Relaxed structures from a DFT study of interstitial H near the interface of nitrided SiO2 on 4H-SiC(11-20)

They can include metastable forms and reference structures, such as a clean host or a free molecule. Learned potentials proposed many of the starting structures, and made any amorphous part.

A periodic cell (C68H5N12O60Si107, net moment 1 μB), relaxed in r2SCAN:
252
Lattice="10.6618 0 0 0 10.0772 0 0.2082 1.0451 27.3764" pbc="T T T"
C 2.735 2.114 0.538
Si 2.645 0.162 0.578
Si 0.962 2.869 0.619
Si 8.03 0.386 0.71
Si 4.603 5.269 0.737
Si 9.972 5.373 0.663
Si 6.218 7.798 0.669
C 6.316 9.672 0.68
Si 6.28 2.835 0.764
N 0.895 4.631 0.836
N 4.636 7.024 0.838
Si 0.958 7.83 0.757
N 1.018 9.593 0.837
N 7.867 2.136 0.894
N 6.227 4.589 0.872
N 10.04 7.123 0.878
C 0.056 2.117 2.118
C 8.955 4.652 2.105
C 7.252 7.153 2.096
Si 3.659 7.745 2.14
C 3.628 9.648 2.109
C 8.977 9.689 2.14
Si 0.087 0.23 2.157
Si 5.388 0.246 2.18
C 5.36 2.128 2.227
Si 3.593 2.724 2.177
Si 8.927 2.763 2.16
C 3.596 4.614 2.181
Si 1.836 5.259 2.189
Si 7.188 5.264 2.169
C 1.894 7.143 2.213
Si 9.008 7.788 2.15
C 4.658 7.085 3.554
Si 2.723 0.216 3.693
Si 8.082 0.237 3.72
C 2.702 2.115 3.709
C 8.08 2.135 3.736
Si 0.926 2.747 3.71
Si 6.29 2.744 3.746
C 0.945 4.64 3.735
C 6.314 4.626 3.734
Si 4.529 5.218 3.708
Si 9.83 5.277 3.713
C 9.835 7.179 3.735
Si 0.961 7.792 3.741
Si 6.379 7.785 3.663
C 0.944 9.683 3.734
C 6.297 9.674 3.709
H 4.326 7.441 4.523
Si 0.055 0.244 5.28
Si 5.403 0.234 5.259
C 0.056 2.136 5.266
C 5.389 2.131 5.275
Si 3.603 2.75 5.266
Si 8.944 2.759 5.28
C 8.944 4.649 5.263
C 3.616 4.658 5.264
Si 1.828 5.268 5.277
Si 7.167 5.274 5.274
C 1.769 7.154 5.295
C 7.17 7.171 5.254
Si 8.951 7.796 5.279
C 3.609 9.75 5.26
C 8.944 9.684 5.269
Si 3.292 8.025 5.809
C 8.049 2.139 6.821
C 2.711 2.154 6.823
Si 0.936 2.764 6.817
Si 6.27 2.762 6.816
C 0.939 4.651 6.819
C 6.272 4.652 6.816
Si 4.493 5.277 6.818
Si 9.824 5.285 6.814
C 9.808 7.178 6.831
Si 6.278 7.804 6.801
C 0.915 9.708 6.834
C 6.27 9.689 6.807
Si 2.7 10.33 6.843
Si 8.053 10.32 6.814
C 4.515 7.164 6.879
Si 0.918 7.816 6.855
C 5.377 2.147 8.35
C 7.153 7.18 8.345
C 10.706 2.144 8.362
Si 3.598 2.77 8.367
Si 8.93 2.764 8.367
C 3.601 4.657 8.359
C 8.931 4.651 8.355
Si 1.819 5.28 8.365
Si 7.156 5.287 8.355
C 1.815 7.17 8.379
Si 3.587 7.822 8.399
Si 8.926 7.802 8.362
C 3.608 9.715 8.387
C 8.929 9.691 8.363
Si 5.382 10.331 8.354
Si 10.701 10.33 8.378
C 2.703 2.147 9.917
C 8.035 2.142 9.909
Si 0.922 2.761 9.908
Si 6.258 2.771 9.889
C 0.928 4.647 9.901
C 6.264 4.66 9.895
Si 4.489 5.292 9.899
Si 9.814 5.28 9.9
C 4.496 7.187 9.927
C 9.823 7.176 9.894
Si 0.938 7.8 9.907
Si 6.271 7.807 9.887
C 0.936 9.693 9.927
C 6.27 9.695 9.883
Si 2.715 10.331 9.925
Si 8.045 10.324 9.903
C 10.695 2.134 11.445
C 5.373 2.155 11.422
C 8.914 4.646 11.446
C 3.61 4.664 11.437
Si 1.823 5.274 11.432
Si 7.141 5.293 11.436
C 1.837 7.181 11.426
C 7.166 7.189 11.418
Si 8.952 7.805 11.43
C 8.931 9.697 11.445
Si 5.388 10.329 11.415
Si 3.584 2.773 11.46
Si 8.911 2.752 11.463
Si 3.619 7.807 11.465
C 3.6 9.704 11.469
Si 10.708 10.315 11.48
C 8.01 2.131 13.041
C 2.657 2.151 13.044
Si 0.881 2.727 13.015
Si 6.242 2.777 12.979
C 0.922 4.631 12.979
C 6.256 4.667 13.015
Si 4.472 5.297 13
Si 9.835 5.289 12.959
C 4.543 7.179 13.026
C 9.877 7.176 12.962
Si 0.985 7.794 12.982
Si 6.308 7.803 12.978
C 6.283 9.698 12.955
Si 2.696 10.343 13.016
Si 8.06 10.303 13.013
C 0.941 9.683 13.082
N 2.003 7.112 14.249
N 10.565 2.01 14.329
N 5.216 2.148 14.257
N 3.483 4.631 14.316
N 7.313 7.143 14.278
Si 1.873 5.376 14.414
Si 8.926 7.821 14.441
N 9 9.584 14.352
Si 5.339 10.461 14.375
Si 8.981 2.77 14.539
Si 3.635 2.879 14.472
C 8.988 4.673 14.545
Si 7.232 5.383 14.463
Si 3.58 7.827 14.489
C 3.642 9.693 14.493
Si 10.589 10.333 14.565
H 3.136 10.049 15.401
O 6.344 10.121 15.583
O 0.909 5.155 15.732
H 8.399 2.277 15.806
O 6.453 4.927 15.805
O 9.632 7.112 15.752
Si 9.969 5.501 15.916
O 4.178 7.318 15.911
O 3.141 2.522 16.001
O 0.438 9.893 16.077
O 4.153 4.681 17.134
Si 5.737 5.045 17.23
Si 6.397 10.012 17.164
Si 3.335 3.318 17.418
O 9.529 5.046 17.407
Si 4.64 7.591 17.432
O 5.14 9.114 17.627
O 7.777 9.328 17.582
Si 0.532 9.966 17.709
O 6.417 1.406 17.781
O 5.843 6.561 17.768
O 0.385 1.439 18.115
O 1.899 3.574 18.085
O 6.409 3.995 18.25
O 1.958 9.432 18.256
O 4.223 2.499 18.51
O 3.427 7.329 18.466
O 10.084 9.135 18.566
Si 5.831 2.561 18.717
Si 0.942 2.651 19.008
Si 9.872 5.013 18.985
Si 8.53 9.272 19.004
O 0.432 6.038 19.305
Si 2.744 8.507 19.334
O 10.322 3.529 19.445
O 7.893 8.013 19.79
O 8.618 5.48 19.908
O 8.272 10.581 19.935
O 3.941 9.318 20.052
O 6.311 2.325 20.226
O 1.815 2.13 20.262
O 1.784 7.908 20.494
Si 0.664 6.78 20.731
Si 8.437 6.856 20.765
Si 7.214 1.196 20.956
O 9.905 7.392 21.228
O 6.153 10.136 21.445
Si 4.568 9.77 21.465
Si 2.356 1.814 21.735
O 3.757 1.031 21.841
O 1.049 5.699 21.881
O 7.469 6.619 22.028
O 8.067 1.947 22.115
O 1.187 0.945 22.457
O 4.312 8.566 22.515
O 2.643 3.154 22.603
O 9.704 4.094 22.628
O 7.022 4.207 22.928
Si 8.345 3.265 23.026
Si 0.2 5.138 23.147
Si 6.851 5.783 23.284
O 5.314 6.291 23.546
Si 4.956 7.871 23.819
O 10.191 6.347 23.954
O 6.41 8.523 24.021
Si 1.034 10.823 24.054
Si 2.327 3.374 24.175
O 1.224 4.536 24.234
O 10.146 10.703 24.42
O 1.921 9.568 24.514
O 8.605 2.781 24.558
O 7.701 5.974 24.66
O 1.657 2.043 24.801
O 8.908 8.251 25.011
O 7.574 10.516 24.987
O 3.623 3.714 25.062
Si 9.113 6.65 25.096
O 4.031 8.216 25.115
Si 8.91 1.323 25.176
Si 7.452 8.925 25.159
Si 2.873 9.161 25.754
Si 4.06 3.969 26.593
O 9.555 6.118 26.561
O 6.933 8.384 26.584
O 3.409 10.484 26.594
O 9.184 1.3 26.763
O 5.612 3.451 26.811
H 0.421 3.606 26.764
O 4.13 5.598 26.807
O 1.921 8.353 26.787
H 5.987 11.07 27.167

A periodic cell (C68H5N12O60Si107, charge +1), relaxed in r2SCAN:
252
Lattice="10.6618 0 0 0 10.0772 0 0.2082 1.0451 27.3764" pbc="T T T"
C 2.716 2.142 0.546
Si 2.623 0.181 0.57
Si 0.939 2.891 0.614
Si 8.006 0.413 0.709
Si 9.939 5.394 0.664
Si 6.189 7.831 0.7
C 6.291 9.703 0.696
Si 6.26 2.868 0.765
N 0.865 4.653 0.844
Si 4.58 5.299 0.76
Si 0.922 7.851 0.753
N 0.996 9.614 0.84
N 7.842 2.163 0.901
N 6.202 4.62 0.89
N 4.615 7.051 0.912
N 9.998 7.145 0.892
Si 0.058 0.25 2.147
C 0.031 2.138 2.118
C 8.924 4.679 2.116
C 3.605 9.674 2.122
C 8.95 9.71 2.147
Si 5.368 0.284 2.187
C 5.339 2.163 2.237
Si 3.574 2.762 2.175
Si 8.902 2.789 2.161
C 3.572 4.655 2.207
Si 1.806 5.281 2.189
Si 7.157 5.297 2.184
C 1.86 7.163 2.212
C 7.192 7.186 2.15
Si 3.624 7.76 2.192
Si 8.97 7.809 2.169
Si 2.666 0.28 3.648
Si 8.071 0.258 3.723
C 2.68 2.15 3.708
C 8.059 2.159 3.741
Si 0.897 2.766 3.707
Si 6.273 2.786 3.746
C 0.919 4.653 3.737
Si 4.489 5.262 3.745
Si 9.806 5.292 3.716
C 9.82 7.194 3.743
Si 0.941 7.802 3.736
Si 6.303 7.803 3.732
C 0.923 9.697 3.728
C 6.277 9.706 3.729
C 6.28 4.675 3.751
C 4.5 7.176 3.771
H 4.135 9.027 4.508
C 3.633 9.736 5.205
Si 0.051 0.245 5.274
Si 5.462 0.313 5.285
C 0.044 2.136 5.265
C 5.388 2.172 5.284
Si 3.594 2.756 5.264
Si 8.931 2.767 5.284
C 3.595 4.647 5.286
C 8.932 4.656 5.268
Si 1.8 5.249 5.28
Si 7.159 5.287 5.287
C 1.803 7.158 5.287
C 7.168 7.183 5.274
Si 3.576 7.606 5.338
Si 8.946 7.805 5.283
C 8.94 9.694 5.273
C 2.721 2.107 6.8
C 8.047 2.141 6.824
Si 0.933 2.745 6.812
Si 6.276 2.774 6.833
C 0.935 4.634 6.822
C 6.274 4.656 6.827
Si 4.496 5.251 6.839
Si 9.82 5.275 6.818
C 4.503 7.16 6.849
C 9.825 7.171 6.819
Si 0.931 7.788 6.835
Si 6.285 7.802 6.813
C 0.949 9.676 6.812
C 6.276 9.694 6.812
Si 2.711 10.295 6.838
Si 8.063 10.325 6.822
C 7.164 7.178 8.345
C 3.614 9.676 8.35
C 5.381 2.136 8.352
C 10.714 2.127 8.353
Si 3.604 2.745 8.367
Si 8.935 2.757 8.371
C 3.599 4.635 8.36
C 8.935 4.645 8.357
Si 1.822 5.267 8.364
Si 7.162 5.283 8.367
C 1.833 7.165 8.352
Si 3.605 7.787 8.386
Si 8.942 7.795 8.361
C 8.946 9.684 8.354
Si 5.392 10.322 8.357
Si 10.72 10.314 8.375
C 2.71 2.127 9.907
C 8.043 2.132 9.907
Si 0.93 2.748 9.906
Si 6.266 2.76 9.897
C 0.935 4.636 9.895
C 6.271 4.649 9.896
Si 4.495 5.271 9.904
Si 9.82 5.27 9.905
C 4.506 7.17 9.906
C 9.834 7.166 9.887
Si 0.949 7.787 9.899
Si 6.283 7.798 9.891
C 0.946 9.677 9.917
C 6.277 9.685 9.878
Si 2.719 10.311 9.914
Si 8.057 10.316 9.904
C 5.38 2.144 11.421
C 10.703 2.124 11.438
C 8.921 4.636 11.445
C 3.615 4.65 11.434
Si 1.829 5.261 11.434
Si 7.148 5.282 11.443
C 1.846 7.169 11.414
C 7.175 7.178 11.414
Si 8.962 7.795 11.43
C 8.939 9.687 11.439
Si 5.398 10.32 11.418
Si 8.918 2.742 11.467
Si 3.591 2.759 11.46
Si 3.627 7.792 11.457
C 3.611 9.69 11.45
Si 10.716 10.304 11.48
C 2.665 2.14 13.036
C 8.018 2.122 13.039
Si 0.889 2.717 13.014
Si 6.25 2.767 12.984
C 0.928 4.62 12.975
C 6.263 4.657 13.014
Si 4.479 5.285 13.002
Si 9.841 5.278 12.963
C 4.55 7.168 13.014
C 9.885 7.166 12.956
Si 0.992 7.784 12.977
Si 6.316 7.793 12.979
C 6.291 9.688 12.95
Si 2.703 10.332 13.008
Si 8.068 10.295 13.015
C 0.949 9.672 13.074
N 2.011 7.1 14.236
N 10.572 1.999 14.321
N 5.221 2.137 14.254
N 3.488 4.62 14.309
N 7.321 7.133 14.273
N 9.009 9.574 14.345
Si 1.879 5.366 14.415
Si 8.933 7.813 14.441
Si 5.346 10.451 14.376
Si 8.989 2.761 14.542
Si 3.641 2.868 14.474
C 8.995 4.664 14.546
Si 7.237 5.374 14.47
Si 3.586 7.817 14.484
C 3.648 9.682 14.481
Si 10.598 10.324 14.568
H 3.138 10.038 15.386
O 6.353 10.107 15.578
O 0.913 5.148 15.728
O 9.643 7.105 15.746
H 8.407 2.261 15.806
O 6.451 4.92 15.804
Si 9.975 5.494 15.923
O 4.182 7.309 15.903
O 3.139 2.513 15.996
O 0.444 9.885 16.076
O 4.148 4.672 17.123
Si 5.732 5.039 17.231
Si 6.395 10.007 17.164
Si 3.329 3.312 17.418
O 9.527 5.044 17.408
Si 4.635 7.586 17.431
O 5.133 9.111 17.616
O 7.775 9.326 17.584
Si 0.529 9.963 17.715
O 6.408 1.405 17.768
O 5.838 6.556 17.764
O 0.378 1.437 18.109
O 1.89 3.569 18.076
O 6.403 3.988 18.249
O 1.957 9.433 18.26
O 4.215 2.493 18.509
O 3.418 7.326 18.458
O 10.079 9.132 18.567
Si 5.825 2.554 18.715
Si 0.932 2.65 19.005
Si 9.862 5.01 18.991
Si 8.525 9.269 19.009
O 0.422 6.035 19.31
Si 2.74 8.502 19.337
O 10.311 3.525 19.443
O 7.882 8.01 19.789
O 8.606 5.477 19.91
O 8.264 10.576 19.942
O 3.942 9.303 20.058
O 6.301 2.316 20.223
O 1.804 2.135 20.261
O 1.777 7.905 20.494
Si 0.653 6.781 20.734
Si 8.424 6.854 20.767
Si 7.204 1.191 20.961
O 9.892 7.391 21.231
Si 4.557 9.771 21.471
O 6.142 10.135 21.459
Si 2.344 1.822 21.734
O 3.739 1.031 21.839
O 1.035 5.705 21.892
O 7.455 6.622 22.032
O 8.053 1.949 22.121
O 1.168 0.965 22.463
O 4.294 8.579 22.535
O 2.636 3.16 22.607
O 9.678 4.11 22.635
O 6.997 4.21 22.936
Si 8.322 3.27 23.026
Si 0.177 5.148 23.15
Si 6.832 5.787 23.284
O 5.297 6.298 23.557
Si 4.936 7.876 23.832
O 10.176 6.359 23.968
O 6.387 8.53 24.054
Si 1.02 10.838 24.057
Si 2.309 3.386 24.173
O 1.195 4.535 24.24
O 10.135 10.711 24.441
O 1.905 9.579 24.516
O 8.585 2.787 24.562
O 7.68 5.978 24.666
O 1.654 2.05 24.813
O 7.557 10.523 25.023
O 3.597 3.748 25.07
Si 9.089 6.654 25.099
O 4.01 8.216 25.137
O 8.882 8.255 25.051
Si 8.894 1.334 25.181
Si 7.428 8.932 25.189
Si 2.849 9.167 25.752
Si 4.038 4.005 26.592
O 9.524 6.122 26.573
O 6.9 8.403 26.622
O 3.391 10.488 26.607
O 9.168 1.327 26.775
O 5.589 3.486 26.82
H 0.401 3.625 26.761
O 4.103 5.632 26.834
O 1.889 8.37 26.792
H 5.96 11.092 27.18

A periodic cell (C68H5N12O60Si107, net moment 1 μB), relaxed in r2SCAN:
252
Lattice="10.6618 0 0 0 10.0772 0 0.2082 1.0451 27.3764" pbc="T T T"
Si 2.632 0.175 0.582
C 2.72 2.134 0.553
Si 0.944 2.879 0.627
Si 8.015 0.401 0.72
Si 9.946 5.386 0.676
Si 6.197 7.815 0.705
C 6.305 9.689 0.693
Si 6.267 2.855 0.777
N 0.87 4.64 0.844
Si 4.587 5.287 0.77
Si 0.927 7.843 0.758
N 1.003 9.607 0.846
N 7.852 2.152 0.904
N 6.212 4.607 0.892
N 4.625 7.036 0.897
N 10.003 7.138 0.892
C 0.038 2.131 2.126
C 8.932 4.669 2.12
C 7.203 7.173 2.148
C 3.629 9.674 2.095
Si 0.067 0.244 2.162
Si 5.381 0.269 2.192
C 5.348 2.149 2.241
Si 3.581 2.743 2.197
Si 8.91 2.779 2.171
C 3.581 4.64 2.213
Si 1.815 5.265 2.195
Si 7.163 5.286 2.193
C 1.864 7.14 2.195
Si 3.643 7.754 2.2
Si 8.977 7.8 2.177
C 8.958 9.701 2.151
Si 2.716 0.211 3.707
Si 8.069 0.25 3.731
C 2.692 2.121 3.724
C 8.064 2.152 3.747
Si 0.916 2.751 3.719
C 0.932 4.644 3.744
Si 9.819 5.285 3.723
C 9.825 7.185 3.746
Si 0.959 7.798 3.75
Si 6.303 7.8 3.73
H 2.748 8.461 3.721
C 0.91 9.706 3.737
C 6.284 9.693 3.726
Si 6.272 2.768 3.76
C 6.285 4.66 3.756
Si 4.493 5.268 3.758
C 4.532 7.164 3.762
Si 0.052 0.246 5.286
Si 5.4 0.246 5.274
C 0.048 2.138 5.277
C 5.382 2.139 5.287
Si 3.598 2.75 5.274
Si 8.936 2.765 5.288
C 3.602 4.641 5.289
C 8.937 4.654 5.272
Si 1.822 5.268 5.284
Si 7.162 5.286 5.289
C 1.83 7.16 5.301
C 7.174 7.18 5.276
Si 3.617 7.8 5.288
Si 8.948 7.802 5.285
C 3.624 9.704 5.287
C 8.94 9.691 5.279
C 2.713 2.138 6.822
C 8.046 2.14 6.828
Si 0.937 2.759 6.819
Si 6.269 2.765 6.824
C 0.938 4.646 6.826
C 6.272 4.653 6.826
Si 4.494 5.279 6.825
Si 9.827 5.283 6.817
C 4.503 7.175 6.831
C 9.832 7.177 6.823
Si 0.945 7.799 6.827
Si 6.278 7.802 6.814
C 0.944 9.689 6.827
C 6.277 9.69 6.815
Si 2.719 10.324 6.823
Si 8.053 10.322 6.82
C 7.169 7.178 8.348
C 5.379 2.14 8.355
C 10.712 2.135 8.361
Si 3.602 2.763 8.366
Si 8.935 2.761 8.368
C 8.937 4.65 8.358
C 3.604 4.651 8.363
Si 1.828 5.28 8.36
Si 7.162 5.285 8.36
C 1.837 7.176 8.357
Si 3.613 7.801 8.366
Si 8.944 7.8 8.357
C 3.608 9.691 8.364
C 8.943 9.689 8.36
Si 5.386 10.323 8.35
Si 10.719 10.319 8.373
C 2.711 2.138 9.914
C 8.042 2.139 9.911
Si 0.931 2.756 9.904
Si 6.264 2.766 9.891
C 0.937 4.645 9.897
C 6.272 4.655 9.898
Si 4.497 5.284 9.897
Si 9.822 5.277 9.899
C 4.508 7.181 9.905
C 9.838 7.173 9.89
Si 0.954 7.797 9.893
Si 6.285 7.804 9.885
C 0.946 9.687 9.924
C 6.277 9.692 9.881
Si 2.722 10.319 9.912
Si 8.055 10.321 9.9
C 10.703 2.132 11.442
C 5.381 2.151 11.423
C 8.923 4.643 11.446
C 3.618 4.66 11.435
Si 1.832 5.27 11.429
Si 7.15 5.289 11.437
C 1.848 7.177 11.416
C 7.177 7.185 11.416
Si 3.63 7.802 11.449
Si 8.964 7.802 11.426
C 8.94 9.694 11.443
Si 5.398 10.326 11.414
Si 8.919 2.749 11.463
Si 3.591 2.768 11.457
C 3.611 9.699 11.458
Si 10.717 10.311 11.477
C 2.665 2.147 13.04
C 8.018 2.129 13.041
Si 0.89 2.724 13.011
Si 6.25 2.774 12.98
C 0.93 4.628 12.977
C 6.265 4.664 13.016
Si 4.48 5.293 12.997
Si 9.843 5.286 12.958
C 4.553 7.175 13.015
C 9.887 7.173 12.958
Si 0.995 7.791 12.974
Si 6.318 7.8 12.975
C 6.292 9.695 12.953
Si 2.705 10.339 13.007
Si 8.069 10.301 13.011
C 0.95 9.68 13.079
N 2.013 7.109 14.24
N 10.574 2.007 14.326
N 5.224 2.145 14.258
N 3.491 4.628 14.313
N 7.322 7.141 14.275
N 9.009 9.582 14.349
Si 1.881 5.373 14.411
Si 8.935 7.82 14.437
Si 5.347 10.459 14.372
Si 8.99 2.768 14.538
Si 3.642 2.876 14.47
C 8.996 4.671 14.545
Si 7.24 5.382 14.464
Si 3.589 7.824 14.479
C 3.65 9.689 14.484
Si 10.598 10.331 14.564
H 3.141 10.044 15.39
O 6.35 10.117 15.582
O 0.916 5.156 15.729
O 9.642 7.112 15.748
H 8.409 2.273 15.806
O 6.459 4.93 15.807
Si 9.977 5.501 15.916
O 4.184 7.318 15.905
O 3.143 2.521 15.997
O 0.443 9.896 16.08
O 4.153 4.681 17.128
Si 5.736 5.048 17.229
Si 6.395 10.014 17.163
Si 3.333 3.32 17.414
O 9.533 5.052 17.407
Si 4.637 7.593 17.429
O 5.136 9.117 17.622
O 7.775 9.332 17.587
Si 0.531 9.972 17.714
O 6.412 1.41 17.776
O 5.839 6.563 17.768
O 0.384 1.445 18.12
O 1.897 3.578 18.08
O 6.406 3.997 18.25
O 1.956 9.439 18.265
O 4.218 2.501 18.509
O 3.421 7.334 18.46
O 10.081 9.142 18.57
Si 5.827 2.563 18.715
Si 0.94 2.66 19.009
Si 9.868 5.02 18.987
Si 8.527 9.278 19.009
O 0.429 6.045 19.309
Si 2.743 8.509 19.338
O 10.318 3.536 19.445
O 7.886 8.019 19.793
O 8.613 5.488 19.908
O 8.265 10.586 19.941
O 3.944 9.311 20.059
O 6.304 2.327 20.225
O 1.812 2.15 20.267
O 1.783 7.91 20.497
Si 0.657 6.787 20.736
Si 8.429 6.862 20.769
Si 7.206 1.201 20.962
O 9.897 7.4 21.23
Si 4.56 9.775 21.473
O 6.145 10.143 21.455
Si 2.349 1.83 21.742
O 3.743 1.035 21.839
O 1.037 5.707 21.89
O 7.461 6.625 22.031
O 8.057 1.957 22.118
O 1.17 0.971 22.461
O 4.303 8.579 22.53
O 2.646 3.165 22.616
O 9.687 4.109 22.636
O 7.006 4.215 22.933
Si 8.329 3.274 23.032
Si 0.183 5.151 23.155
Si 6.839 5.792 23.289
O 5.302 6.301 23.552
Si 4.94 7.878 23.836
O 10.177 6.36 23.965
O 6.392 8.531 24.052
Si 1.022 10.84 24.058
Si 2.318 3.389 24.185
O 1.208 4.544 24.239
O 10.135 10.715 24.431
O 1.912 9.583 24.504
O 8.589 2.788 24.563
O 7.688 5.98 24.665
O 1.649 2.055 24.809
O 8.888 8.258 25.037
O 7.562 10.523 25.008
O 3.606 3.741 25.079
Si 9.097 6.657 25.108
O 4.006 8.217 25.128
Si 8.897 1.332 25.187
Si 7.433 8.934 25.191
Si 2.847 9.171 25.755
Si 4.044 3.994 26.611
O 9.535 6.123 26.573
O 6.912 8.398 26.617
O 3.386 10.492 26.596
O 9.173 1.318 26.774
O 5.596 3.474 26.825
H 0.407 3.609 26.77
O 4.113 5.622 26.836
O 1.877 8.372 26.777
H 5.971 11.082 27.181
